Relaxed structures: SrMnF6

Films of SrMnF6 with (11-20) faces were cut to different thicknesses. Each has the bulk's composition, and bare surfaces. The in-plane lattice was held at the bulk's, and all atoms relaxed.

SrMnF6 (R-3m), spin-polarized, relaxed in r2SCAN+rVV10 (our DFT code):
{"group": "R-3m", "cell": {"a": 7.064, "c": 6.734}, "sites": [["F", "18h", 0.0986, 0.5493, 0.3284], ["Mn", "3b", 0, 0, 0.5], ["Sr", "3a", 0, 0, 0]]}

SrMnF6 (R-3m), spin-polarized, relaxed in PBEsol+U (SIESTA):
{"group": "R-3m", "cell": {"a": 7.114, "c": 6.759}, "sites": [["F", "18h", 0.0992, 0.5496, 0.3306], ["Mn", "3b", 0, 0, 0.5], ["Sr", "3a", 0, 0, 0]]}

The (11-20) surface of SrMnF6 (R-3m), 3.6 Å film, spin-polarized, relaxed in HSE06 (our DFT code):
8
Lattice="4.7271 0.0079 0 -1.4634 5.9732 0 0 0 15.4897" pbc="T T F"
F 3.301 0.92 6.508
F -0.037 5.061 6.508
Mn 2.364 0.004 7.745
F 1.223 1.437 7.745
Sr -0.732 2.987 7.745
F 2.041 4.545 7.745
F 3.301 0.92 8.982
F -0.037 5.061 8.982

The (11-20) surface of SrMnF6 (R-3m), 3.6 Å film, spin-polarized, relaxed in PBEsol (our DFT code):
8
Lattice="4.6844 -0.0001 0 -1.4602 5.9089 0 0 0 15.4897" pbc="T T F"
F 3.308 0.89 6.501
F -0.084 5.019 6.501
Mn 2.342 0 7.745
F 1.243 1.474 7.745
Sr -0.73 2.954 7.745
F 1.981 4.434 7.745
F 3.308 0.89 8.988
F -0.084 5.019 8.988

The (11-20) surface of SrMnF6 (R-3m), 3.6 Å film, spin-polarized, relaxed in r2SCAN (our DFT code):
8
Lattice="4.6858 0.0134 0 -1.4436 5.9283 0 0 0 15.4897" pbc="T T F"
F 3.332 0.872 6.504
F -0.09 5.069 6.504
Mn 2.343 0.007 7.745
F 1.279 1.507 7.745
Sr -0.722 2.964 7.745
F 1.963 4.435 7.745
F 3.332 0.872 8.985
F -0.09 5.069 8.985

The (11-20) surface of SrMnF6 (R-3m), 3.6 Å film, spin-polarized, relaxed in r2SCAN+rVV10 (our DFT code):
8
Lattice="4.6551 0.0169 0 -1.4297 5.8941 0 0 0 15.4897" pbc="T T F"
F 3.332 0.854 6.505
F -0.107 5.057 6.505
Mn 2.328 0.008 7.745
F 1.295 1.528 7.745
Sr -0.715 2.947 7.745
F 1.93 4.383 7.745
F 3.332 0.854 8.984
F -0.107 5.057 8.984

The (11-20) surface of SrMnF6 (R-3m), 3.6 Å film, spin-polarized, relaxed in PBEsol+U (SIESTA):
8
Lattice="4.6847 0.0102 0 -1.4474 5.9226 0 0 0 15.4897" pbc="T T F"
F 3.355 0.865 6.498
F -0.118 5.068 6.498
Mn 2.342 0.005 7.745
F 1.313 1.547 7.745
Sr -0.724 2.961 7.745
F 1.924 4.386 7.745
F 3.355 0.865 8.992
F -0.118 5.068 8.992

The (11-20) surface of SrMnF6 (R-3m), 7.1 Å film, spin-polarized, relaxed in HSE06 (our DFT code):
16
Lattice="4.7271 0.0079 0 -1.4634 5.9732 0 0 0 19.0511" pbc="T T F"
F 3.428 0.803 6.435
F -0.165 5.178 6.435
Mn 2.364 0.004 7.592
F 1.432 1.563 7.619
F 1.832 4.418 7.619
Sr -0.732 2.987 7.974
F 3.443 0.701 8.915
F -0.18 5.28 8.915
F 0.552 2.293 10.137
F 2.712 3.688 10.137
Sr 0 0 11.077
F 2.563 1.431 11.432
F 0.7 4.55 11.432
Mn 1.632 2.991 11.459
F 0.567 2.192 12.616
F 2.697 3.79 12.616

The (11-20) surface of SrMnF6 (R-3m), 7.1 Å film, spin-polarized, relaxed in PBEsol (our DFT code):
16
Lattice="4.6844 -0.0001 0 -1.4602 5.9089 0 0 0 19.0511" pbc="T T F"
F 3.422 0.792 6.446
F -0.198 5.116 6.446
Mn 2.342 0 7.605
F 1.427 1.577 7.63
F 1.797 4.332 7.63
Sr -0.73 2.954 7.984
F 3.43 0.686 8.935
F -0.206 5.223 8.935
F 0.525 2.268 10.116
F 2.7 3.64 10.116
Sr 0 0 11.067
F 2.527 1.378 11.421
Mn 1.612 2.954 11.446
F 0.697 4.531 11.421
F 0.532 2.162 12.605
F 2.692 3.747 12.605

The (11-20) surface of SrMnF6 (R-3m), 7.1 Å film, spin-polarized, relaxed in r2SCAN (our DFT code):
16
Lattice="4.6858 0.0134 0 -1.4436 5.9283 0 0 0 19.0511" pbc="T T F"
F 3.429 0.789 6.451
F -0.187 5.153 6.451
Mn 2.343 0.007 7.612
F 1.436 1.587 7.635
F 1.806 4.354 7.635
Sr -0.722 2.964 7.968
F 3.433 0.688 8.939
F -0.19 5.254 8.939
F 0.531 2.29 10.112
F 2.711 3.652 10.112
Sr 0 0 11.083
F 2.528 1.39 11.416
Mn 1.621 2.971 11.439
F 0.714 4.552 11.416
F 0.535 2.189 12.6
F 2.707 3.753 12.6

The (11-20) surface of SrMnF6 (R-3m), 7.1 Å film, spin-polarized, relaxed in r2SCAN+rVV10 (our DFT code):
16
Lattice="4.6551 0.0169 0 -1.4297 5.8941 0 0 0 19.0511" pbc="T T F"
F 3.418 0.784 6.461
F -0.193 5.127 6.461
Mn 2.328 0.008 7.622
F 1.432 1.593 7.643
F 1.794 4.318 7.643
Sr -0.715 2.947 7.965
F 3.417 0.683 8.947
F -0.191 5.228 8.947
F 0.524 2.281 10.104
F 2.702 3.63 10.104
Sr 0 0 11.086
F 2.508 1.371 11.408
Mn 1.613 2.956 11.429
F 0.717 4.54 11.408
F 0.522 2.18 12.59
F 2.703 3.731 12.59

The (11-20) surface of SrMnF6 (R-3m), 7.1 Å film, spin-polarized, relaxed in PBEsol+U (SIESTA):
16
Lattice="4.6847 0.0102 0 -1.4474 5.9226 0 0 0 19.0511" pbc="T T F"
F 3.447 0.787 6.451
F -0.21 5.146 6.451
Mn 2.342 0.005 7.619
F 1.459 1.615 7.637
F 1.778 4.317 7.637
Sr -0.724 2.961 7.958
F 3.443 0.692 8.948
F -0.205 5.241 8.948
F 0.518 2.279 10.103
F 2.719 3.653 10.103
Sr 0 0 11.093
F 2.501 1.356 11.414
Mn 1.619 2.966 11.432
F 0.736 4.577 11.414
F 0.514 2.185 12.6
F 2.724 3.748 12.6

The (11-20) surface of SrMnF6 (R-3m), 10.7 Å film, spin-polarized, relaxed in HSE06 (our DFT code):
24
Lattice="4.7271 0.0079 0 -1.4634 5.9732 0 0 0 22.6124" pbc="T T F"
F 3.425 0.806 6.42
F -0.161 5.175 6.42
Mn 2.364 0.004 7.594
F 1.433 1.568 7.603
F 1.831 4.413 7.603
Sr -0.732 2.987 7.844
F 3.446 0.706 8.895
F -0.182 5.275 8.895
F 0.492 2.359 10.069
F 2.772 3.622 10.069
Sr 0 0 11.306
F 2.393 1.364 11.306
Mn 1.632 2.991 11.306
F 0.871 4.618 11.306
F 0.492 2.359 12.543
F 2.772 3.622 12.543
F 3.446 0.706 13.717
F -0.182 5.275 13.717
Sr -0.732 2.987 14.769
Mn 2.364 0.004 15.018
F 1.433 1.568 15.009
F 1.831 4.413 15.009
F 3.425 0.806 16.193
F -0.161 5.175 16.193

The (11-20) surface of SrMnF6 (R-3m), 10.7 Å film, spin-polarized, relaxed in PBEsol (our DFT code):
24
Lattice="4.6844 -0.0001 0 -1.4602 5.9089 0 0 0 22.6124" pbc="T T F"
F 3.42 0.792 6.451
F -0.196 5.117 6.451
Mn 2.342 0 7.63
F 1.433 1.584 7.635
F 1.791 4.325 7.635
Sr -0.73 2.954 7.877
F 3.436 0.687 8.937
F -0.212 5.221 8.937
F 0.467 2.32 10.065
F 2.757 3.588 10.065
Sr 0 0 11.306
F 2.372 1.32 11.306
Mn 1.612 2.954 11.306
F 0.852 4.588 11.306
F 0.467 2.32 12.547
F 2.757 3.588 12.547
F 3.436 0.687 13.676
F -0.212 5.221 13.676
Sr -0.73 2.954 14.736
Mn 2.342 0 14.983
F 1.433 1.584 14.977
F 1.791 4.325 14.977
F 3.42 0.792 16.161
F -0.196 5.117 16.161

The (11-20) surface of SrMnF6 (R-3m), 10.7 Å film, spin-polarized, relaxed in r2SCAN (our DFT code):
24
Lattice="4.6858 0.0134 0 -1.4436 5.9283 0 0 0 22.6124" pbc="T T F"
F 3.429 0.784 6.464
F -0.187 5.158 6.464
Mn 2.343 0.007 7.643
F 1.448 1.598 7.647
F 1.794 4.344 7.647
Sr -0.722 2.964 7.872
F 3.442 0.684 8.948
F -0.2 5.257 8.948
F 0.476 2.342 10.064
F 2.767 3.6 10.064
Sr 0 0 11.306
F 2.38 1.337 11.306
Mn 1.621 2.971 11.306
F 0.862 4.605 11.306
F 0.476 2.342 12.548
F 2.767 3.6 12.548
F 3.442 0.684 13.664
F -0.2 5.257 13.664
Sr -0.722 2.964 14.74
Mn 2.343 0.007 14.969
F 1.448 1.598 14.965
F 1.794 4.344 14.965
F 3.429 0.784 16.149
F -0.187 5.158 16.149

The (11-20) surface of SrMnF6 (R-3m), 10.7 Å film, spin-polarized, relaxed in r2SCAN+rVV10 (our DFT code):
24
Lattice="4.6551 0.0169 0 -1.4297 5.8941 0 0 0 22.6124" pbc="T T F"
F 3.42 0.776 6.489
F -0.195 5.135 6.489
Mn 2.328 0.008 7.668
F 1.447 1.605 7.671
F 1.778 4.306 7.671
Sr -0.715 2.947 7.888
F 3.429 0.676 8.973
F -0.204 5.235 8.973
F 0.469 2.327 10.066
F 2.756 3.584 10.066
Sr 0 0 11.306
F 2.371 1.324 11.306
Mn 1.613 2.956 11.306
F 0.854 4.587 11.306
F 0.469 2.327 12.547
F 2.756 3.584 12.547
F 3.429 0.676 13.64
F -0.204 5.235 13.64
Sr -0.715 2.947 14.724
Mn 2.328 0.008 14.944
F 1.447 1.605 14.941
F 1.778 4.306 14.941
F 3.42 0.776 16.123
F -0.195 5.135 16.123

The (11-20) surface of SrMnF6 (R-3m), 10.7 Å film, spin-polarized, relaxed in PBEsol+U (SIESTA):
24
Lattice="4.6847 0.0102 0 -1.4474 5.9226 0 0 0 22.6124" pbc="T T F"
F 3.446 0.783 6.464
F -0.209 5.15 6.464
Mn 2.342 0.005 7.649
F 1.47 1.625 7.651
F 1.767 4.308 7.651
Sr -0.724 2.961 7.869
F 3.454 0.69 8.957
F -0.216 5.243 8.957
F 0.464 2.322 10.061
F 2.774 3.61 10.061
Sr 0 0 11.306
F 2.373 1.316 11.306
Mn 1.619 2.966 11.306
F 0.864 4.617 11.306
F 0.464 2.322 12.551
F 2.774 3.61 12.551
F 3.454 0.69 13.655
F -0.216 5.243 13.655
Sr -0.724 2.961 14.744
Mn 2.342 0.005 14.963
F 1.47 1.625 14.962
F 1.767 4.308 14.962
F 3.446 0.783 16.149
F -0.209 5.15 16.149
